Relaxed structures from a DFT study of a Ga vacancy near the interface of Al2O3 on GaN(0001)

They can include metastable forms and reference structures, such as a clean host or a free molecule. Learned potentials proposed many of the starting structures, and made any amorphous part.

A periodic cell (Al104Ga149H8N150O158, charge -2, net moment 1 μB), relaxed in HSE06:
569
Lattice="11.037 11.47 0 -11.92 11.47 0 -0.3313 -0.3754 23.6772" pbc="T T T"
N -3.614 5.499 0.044
N 0.794 10.091 0.037
N -4.056 16.968 0.021
N 0.352 21.56 0.037
N 2.523 4.004 0.071
N -0.521 4.785 0.129
N 6.961 8.555 0.143
N -3.173 13.927 0.107
N 8.301 13.926 0.119
N 2.085 15.477 0.082
N -0.961 16.255 0.121
N 0.337 1.688 0.2
N 4.746 6.267 0.151
N 1.681 7.062 0.246
N -4.515 8.558 0.153
N -7.572 9.368 0.19
N 3.904 9.37 0.176
N -5.378 11.646 0.235
N 6.098 11.644 0.237
N -0.104 13.161 0.201
N 4.308 17.739 0.173
N -1.432 7.834 0.29
N -2.321 10.891 0.282
N 9.156 10.89 0.278
N 1.244 18.534 0.258
N -1.871 19.308 0.277
Ga -8.934 10.632 0.748
Ga 2.547 10.627 0.748
Ga -6.758 12.96 0.679
Ga 4.719 12.953 0.682
Ga -9.76 13.669 0.712
Ga 1.716 13.666 0.712
Ga -4.564 15.211 0.676
Ga 6.916 15.209 0.681
Ga -7.606 15.941 0.749
Ga -1 3.009 0.781
Ga 1.232 5.245 0.812
Ga -1.897 6.006 0.808
Ga -4.92 6.754 0.777
Ga 3.482 7.573 0.816
Ga 0.347 8.357 0.84
Ga -5.808 9.835 0.833
Ga 5.666 9.825 0.828
Ga -0.512 11.341 0.806
Ga -1.447 14.484 0.784
Ga 3.87 15.942 0.758
Ga 0.78 16.715 0.812
Ga -2.344 17.477 0.801
Ga -5.367 18.214 0.774
Ga 3.039 19.047 0.826
Ga -0.102 19.828 0.838
Ga -0.955 22.807 0.805
Ga -2.791 9.087 0.888
Ga 8.684 9.079 0.881
Ga -3.617 12.208 0.859
Ga 7.86 12.198 0.86
N -4.531 15.194 2.645
N 2.111 2.204 2.675
N -0.976 2.974 2.728
N 4.307 4.482 2.685
N 1.232 5.267 2.746
N -4.946 6.789 2.734
N 3.429 7.579 2.73
N -8.939 10.625 2.708
N 2.538 10.63 2.707
N -0.527 11.38 2.744
N -6.736 12.913 2.66
N 4.744 12.913 2.668
N 1.671 13.677 2.678
N -1.422 14.45 2.727
N 6.956 15.2 2.678
N 3.868 15.963 2.716
N 0.789 16.736 2.746
N -2.297 17.496 2.726
N -5.394 18.244 2.712
N -0.969 22.843 2.743
N -1.864 6.017 2.755
N 0.352 8.335 2.768
N -2.756 9.094 2.807
N 8.72 9.086 2.798
N -5.83 9.858 2.765
N 5.646 9.851 2.756
N -3.631 12.166 2.779
N 7.846 12.159 2.784
N 2.998 19.036 2.759
N -0.085 19.805 2.769
Ga -8.485 12.414 3.347
Ga 2.988 12.408 3.35
Ga -6.278 14.7 3.335
Ga 5.2 14.685 3.337
Ga 0.358 1.698 3.366
Ga 2.566 3.985 3.378
Ga -0.527 4.753 3.394
Ga -3.634 5.501 3.365
Ga 4.758 6.273 3.408
Ga 1.688 7.05 3.409
Ga -1.417 7.808 3.396
Ga 6.944 8.523 3.383
Ga -4.521 8.573 3.409
Ga -7.61 9.363 3.376
Ga 3.866 9.35 3.375
Ga 0.794 10.115 3.406
Ga -2.303 10.892 3.405
Ga 9.175 10.871 3.407
Ga 6.064 11.644 3.375
Ga -5.412 11.665 3.372
Ga -0.095 13.177 3.367
Ga -3.207 13.974 3.389
Ga 8.287 13.951 3.378
Ga 2.105 15.451 3.368
Ga -0.991 16.233 3.405
Ga -4.079 16.969 3.409
Ga 4.323 17.746 3.362
Ga 1.23 18.515 3.399
Ga -1.866 19.266 3.394
Ga 0.354 21.583 3.408
N 4.591 6.261 5.25
N -3.945 16.885 5.25
N 0.343 1.685 5.32
N 2.523 3.958 5.325
N -0.539 4.747 5.344
N -3.63 5.516 5.315
N 1.619 7.061 5.347
N -1.433 7.81 5.343
N -4.518 8.588 5.35
N 7.024 8.828 5.28
N -7.611 9.357 5.325
N 3.847 9.366 5.322
N 0.773 10.113 5.348
N -2.297 10.873 5.35
N -5.406 11.649 5.319
N 6.068 11.662 5.323
N -8.495 12.402 5.304
N 2.979 12.41 5.308
N -0.094 13.166 5.322
N -3.18 13.911 5.334
N 8.299 13.936 5.332
N -6.279 14.692 5.286
N 5.206 14.698 5.296
N 2.116 15.453 5.324
N -0.934 16.218 5.347
N 4.322 17.761 5.315
N 1.236 18.513 5.345
N -1.838 19.276 5.339
N 0.348 21.574 5.35
N 9.192 10.881 5.352
Ga 4.339 4.551 5.912
Ga 3.449 7.539 5.941
Ga -6.73 12.938 5.946
Ga -4.515 15.267 5.937
Ga 3.88 15.971 5.93
Ga -0.083 -0.085 5.997
Ga 2.105 2.202 5.975
Ga -0.965 2.962 5.979
Ga 1.241 5.265 5.976
Ga -1.864 6.023 5.966
Ga -4.946 6.796 5.953
Ga -8.042 7.57 5.955
Ga 0.331 8.326 5.991
Ga -2.739 9.093 5.977
Ga -5.846 9.876 5.96
Ga 5.584 9.881 5.991
Ga -8.931 10.633 5.976
Ga 2.535 10.627 5.978
Ga -0.536 11.394 5.993
Ga 7.845 12.142 5.966
Ga -3.634 12.154 5.964
Ga 4.739 12.924 5.953
Ga 1.658 13.675 5.976
Ga -1.426 14.448 5.969
Ga 6.969 15.206 5.954
Ga 0.794 16.728 5.992
Ga -2.346 17.479 5.956
Ga -0.092 19.784 5.99
Ga -3.13 20.543 6.008
N 2.096 2.202 7.939
N -0.959 2.954 7.941
N -4.065 3.744 7.904
N 4.313 4.514 7.868
N -1.872 6.024 7.918
N -4.937 6.817 7.899
N -8.048 7.578 7.905
N 3.413 7.586 7.901
N 0.338 8.32 7.947
N -2.718 9.093 7.929
N -5.848 9.885 7.909
N 5.622 9.901 7.921
N -8.944 10.633 7.926
N 2.528 10.636 7.928
N -3.628 12.14 7.92
N 7.851 12.145 7.921
N -6.745 12.926 7.896
N 4.731 12.931 7.901
N 1.655 13.675 7.939
N -1.401 14.425 7.94
N -4.506 15.211 7.9
N 3.875 15.987 7.875
N -2.294 17.495 7.916
N -0.087 19.786 7.946
N -3.138 20.574 7.939
N 1.215 5.264 7.957
N -11.99 11.381 7.953
N -0.519 11.38 7.951
N 0.787 16.733 7.967
N 6.556 6.852 8.056
Ga 4.816 6.325 8.428
Ga -2.739 2.457 8.536
Ga 2.585 3.99 8.528
Ga -6.709 6.304 8.491
Ga -4.503 8.623 8.515
Ga 6.974 8.598 8.5
Ga -7.615 9.37 8.539
Ga 3.86 9.356 8.54
Ga -3.193 13.94 8.527
Ga -6.282 14.726 8.492
Ga 5.193 14.709 8.507
Ga 2.131 15.452 8.544
Ga -4.102 17.038 8.5
Ga 0.355 1.674 8.627
Ga -0.566 4.753 8.571
Ga -3.634 5.532 8.556
Ga 1.684 7.06 8.563
Ga -1.414 7.792 8.584
Ga -10.687 10.086 8.611
Ga 0.788 10.088 8.611
Ga -2.288 10.887 8.575
Ga 9.197 10.883 8.581
Ga -5.41 11.684 8.551
Ga 6.067 11.677 8.56
Ga -8.493 12.411 8.578
Ga 2.978 12.403 8.583
Ga -0.099 13.148 8.622
Ga -1.02 16.225 8.569
Ga 1.236 18.528 8.575
Ga -1.857 19.251 8.583
N -6.696 6.326 10.416
N 4.755 6.32 10.407
N -4.492 8.674 10.449
N -6.291 14.729 10.431
N 5.189 14.736 10.434
N -2.738 2.468 10.475
N 2.595 3.978 10.499
N -3.666 5.54 10.521
N -1.413 7.758 10.541
N 7.002 8.717 10.461
N -7.625 9.381 10.482
N 3.851 9.383 10.486
N -2.26 10.889 10.525
N 9.225 10.903 10.531
N -5.433 11.723 10.502
N 6.042 11.738 10.51
N -8.521 12.401 10.538
N 2.955 12.403 10.543
N -3.18 13.928 10.474
N 2.161 15.452 10.509
N -4.09 16.995 10.524
N -1.847 19.231 10.544
N 0.347 1.642 10.629
N -0.605 4.75 10.551
N 1.688 7.035 10.558
N -10.673 10.024 10.579
N 0.802 10.025 10.581
N -0.097 13.112 10.627
N -1.037 16.218 10.554
N 1.259 18.503 10.563
Ga -4.088 3.726 11.048
Ga 1.226 5.221 10.993
Ga 6.512 6.886 10.977
Ga -4.528 15.204 11.041
Ga 0.78 16.69 11.002
Ga -1.002 2.935 11.135
Ga 4.377 4.572 11.055
Ga -4.966 6.88 11.067
Ga -7.989 7.594 11.082
Ga 3.492 7.583 11.072
Ga -2.705 9.116 11.087
Ga 8.774 9.123 11.086
Ga -5.848 9.933 11.059
Ga 5.636 9.932 11.057
Ga -1.451 14.407 11.132
Ga 3.934 16.034 11.073
Ga 2.125 2.225 11.193
Ga 0.34 8.239 11.244
Ga -8.939 10.623 11.204
Ga 2.542 10.616 11.206
Ga -3.639 12.153 11.162
Ga 7.84 12.152 11.163
Ga -6.772 13.003 11.159
Ga 4.701 13.003 11.168
Ga 1.678 13.69 11.2
Ga -0.104 19.71 11.248
Ga -1.944 6.025 11.265
Ga -11.984 11.276 11.294
Ga -0.509 11.277 11.288
Ga -2.394 17.492 11.255
H -3.595 12.101 12.704
H 7.883 12.136 12.705
O 1.086 5.031 12.83
O -4.893 7.399 12.834
O 6.563 7.386 12.79
O 0.658 16.504 12.839
O -7.594 7.519 12.886
O 3.862 7.516 12.889
O -2.401 8.969 12.921
O -6.149 10.006 12.878
O 5.33 9.998 12.877
O -7.117 13.383 12.948
O 4.344 13.43 12.94
O -4.612 14.835 12.873
O 6.87 14.852 12.875
O -7.182 16.226 12.927
O 4.318 16.258 12.926
O -2.844 20.432 12.924
O 1.841 2.461 13.042
O 1.393 13.934 13.044
O -1.086 3.006 13.079
O -2.448 6.143 13.133
O -0.244 10.712 13.092
O -8.924 10.842 13.095
O 2.558 10.848 13.101
O -1.529 14.48 13.08
O -2.888 17.619 13.142
O -0.688 22.171 13.094
O 0.223 7.857 13.167
O -0.21 19.327 13.164
Al -3.808 19.139 13.611
Al -3.334 7.682 13.658
Al -6.322 14.769 13.739
Al 5.156 14.788 13.743
Al 0.513 3.586 13.779
Al -6.184 8.396 13.801
Al 5.293 8.372 13.778
Al 0.064 15.063 13.784
Al -2.756 2.905 13.877
Al 4.026 6.074 13.901
Al 0.835 6.377 13.931
Al -7.314 10.911 13.938
Al 4.169 10.877 13.937
Al -3.202 14.383 13.88
Al 3.585 17.557 13.916
Al 0.391 17.851 13.937
Al -0.904 9.211 14.057
Al -1.356 20.658 14.067
Al -10.354 11.13 14.301
Al 1.129 11.146 14.304
Al -9.081 13.865 14.526
Al 2.397 13.878 14.524
O -0.296 5.242 14.826
O 2.425 6.193 14.755
O 6.973 8.608 14.832
O -3.266 12.81 14.753
O 8.206 12.807 14.75
O -0.733 16.713 14.83
O 1.985 17.679 14.762
Al -2.145 5.743 14.909
O -4.509 8.628 14.852
Al -2.586 17.226 14.91
O 5.085 6.858 15.047
O -7.228 9.43 14.972
O 4.259 9.412 14.973
O -6.386 11.939 15.024
O 5.075 11.945 15.003
O -7.798 15.032 15.015
O 3.674 15.064 15.007
O -6.396 6.875 15.058
O -1.842 7.627 15.105
O -2.245 19.102 15.118
O 0.415 0.785 15.163
O -2.514 4.026 15.174
O 0.711 9.638 15.237
O -2.031 10.251 15.212
O 9.446 10.25 15.21
O -8.876 12.217 15.228
O 2.586 12.234 15.237
O -0.031 12.261 15.164
O -5.265 14.45 15.228
O 6.204 14.45 15.225
O -2.948 15.503 15.177
O 0.272 21.1 15.242
O 1.348 3.143 15.354
Al -1.779 11.977 15.361
Al 9.702 11.974 15.355
O 0.907 14.621 15.356
Al 6.571 12.642 15.576
Al -4.897 12.65 15.589
O -3.958 5.945 15.666
O -4.393 17.415 15.669
Al -3.509 9.642 15.935
Al 7.966 9.631 15.916
Al -4.977 7.331 16.119
Al 6.499 7.323 16.109
Al -4.018 4.223 16.288
Al -4.455 15.694 16.29
Al 2.42 6.483 16.502
O 7.246 11.081 16.53
Al -7.422 12.312 16.506
Al 4.048 12.312 16.495
Al 1.976 17.958 16.512
Al 0.622 1.967 16.628
Al -0.166 5.06 16.625
O -4.214 11.096 16.551
Al 0.183 13.44 16.627
Al -0.612 16.531 16.629
Al -7.412 9.157 16.658
Al 4.067 9.152 16.658
Al -7.571 15.417 16.737
Al 3.906 15.428 16.733
O -1.154 1.44 16.827
O -8.897 8.216 16.846
O 2.58 8.212 16.838
O -1.59 12.905 16.838
O 0.75 6.48 16.905
Al 0.974 9.1 16.887
O 0.309 17.946 16.919
Al 0.534 20.577 16.895
O -1.752 5.824 16.957
Al -1.865 7.607 17.02
O -2.193 17.301 16.967
Al -2.298 19.087 17.016
O -3.51 8.28 17.08
O 7.971 8.28 17.07
O -5.768 12.904 17.207
O 5.706 12.896 17.194
O 5.325 8.05 17.343
O -6.152 8.057 17.35
O -8.102 13.829 17.312
O 3.381 13.837 17.3
O 3.235 5.211 17.411
O -0.711 8.894 17.436
O -5.996 15.981 17.381
O 5.482 15.984 17.378
O 2.798 16.688 17.415
O -1.148 20.372 17.447
O -0.022 3.548 17.502
O -7.501 10.75 17.462
O 3.971 10.75 17.453
O -0.465 15.018 17.504
O -2.971 3.817 17.769
O -3.407 15.288 17.771
Al -1.912 2.457 18.015
Al -2.346 13.932 18.021
Al -4.765 11.833 18.071
Al 6.71 11.82 18.054
O -10.439 12.851 18.112
O 1.055 12.861 18.113
O -9.924 9.856 18.479
O 1.548 9.855 18.472
Al -2.415 5.354 18.694
O 8.055 12.646 18.734
O -3.417 12.655 18.749
Al -2.856 16.83 18.695
O -1.786 7.215 18.997
Al -8.593 13.801 19.008
Al 2.873 13.8 18.989
O -2.22 18.699 19.006
Al -6.409 7.684 19.065
Al 5.067 7.682 19.061
Al -1.207 9.306 19.117
Al -1.653 20.767 19.129
O -5.57 10.797 19.248
O 5.904 10.795 19.239
Al -10.395 11.45 19.207
Al 1.088 11.452 19.203
Al -6.023 16.114 19.211
Al 5.454 16.112 19.204
O 2.133 3.675 19.344
O -0.633 11.02 19.314
O 1.695 15.151 19.344
O -1.079 22.486 19.326
Al 0.308 3.465 19.378
O -0.768 4.959 19.437
Al 2.927 5.321 19.371
O -6.826 6.016 19.42
O 4.646 6.016 19.415
O -7.735 8.816 19.424
O 3.739 8.816 19.413
O -2.797 10.119 19.358
O 8.676 10.121 19.355
Al -7.391 10.654 19.357
Al 4.085 10.654 19.351
Al -0.13 14.942 19.382
O -1.206 16.434 19.437
Al 2.491 16.793 19.376
O -0.925 2.197 19.498
O 1.672 6.645 19.461
O -1.354 13.669 19.504
O 1.24 18.116 19.468
Al 1.935 8.448 19.648
O -8.531 12.071 19.595
O 2.948 12.076 19.593
O -3.939 5.201 19.709
Al -2.059 11.975 19.68
Al 9.411 11.97 19.676
O -7.105 14.748 19.684
O 4.37 14.751 19.684
O -4.377 16.678 19.704
Al 1.499 19.92 19.656
Al -0.201 6.663 19.81
Al -0.635 18.136 19.812
O -4.988 8.104 19.943
O 6.49 8.104 19.935
Al -4.366 9.692 19.872
Al 7.107 9.692 19.868
O 0.108 8.497 20.076
O -0.324 19.969 20.084
O -10.34 11.19 21.137
O 1.138 11.192 21.135
O 0.534 3.629 21.303
O 3.048 5.131 21.292
O -7.505 10.624 21.321
O 3.971 10.624 21.313
O -5.178 13.574 21.338
O 0.1 15.104 21.305
O 2.613 16.601 21.303
O -2.601 12.099 21.409
O 8.867 12.101 21.407
O 6.294 13.577 21.353
O -0.706 6.313 21.55
O -9.439 8.657 21.472
O 2.035 8.659 21.462
O -8.525 13.753 21.53
O 2.96 13.756 21.544
O -6.111 16.253 21.516
O 5.366 16.252 21.537
O -1.14 17.785 21.549
O -2.513 3.859 21.591
O -4.234 9.758 21.638
O 7.238 9.761 21.633
Al -6.671 14.418 21.574
Al 4.8 14.421 21.572
O -2.949 15.329 21.578
Al -3.873 5.131 21.662
O -3.46 6.923 21.727
O -6.652 7.646 21.747
O 4.824 7.647 21.731
O -1.451 9.263 21.74
Al -8.76 11.927 21.682
Al 2.719 11.926 21.682
Al -4.313 16.604 21.661
O -3.9 18.398 21.716
O -1.895 20.737 21.73
Al 0.476 9.598 21.771
Al 0.034 21.067 21.77
Al 2.233 3.644 21.866
Al -0.868 4.518 21.928
Al -4.848 8.072 21.897
Al 6.628 8.07 21.892
Al -3.57 13.61 21.905
Al 7.905 13.608 21.913
Al 1.795 15.116 21.874
Al -1.309 15.99 21.924
Al 4.477 5.898 21.977
Al -7.817 9.009 22.015
Al 3.66 9.007 22.006
Al 4.037 17.37 21.992
Al -1.851 7.526 22.144
Al -2.712 10.479 22.145
Al 8.761 10.478 22.14
Al -2.292 18.997 22.134
H -0.016 1.293 22.858
H 1.34 6.709 22.906
H -5.671 11.24 22.894
H 5.805 11.239 22.896
H -0.46 12.767 22.86
H 0.907 18.185 22.917
N -6.662 14.336 23.63
N -8.827 11.985 23.651
N 2.651 11.985 23.652
N 4.817 14.339 23.655
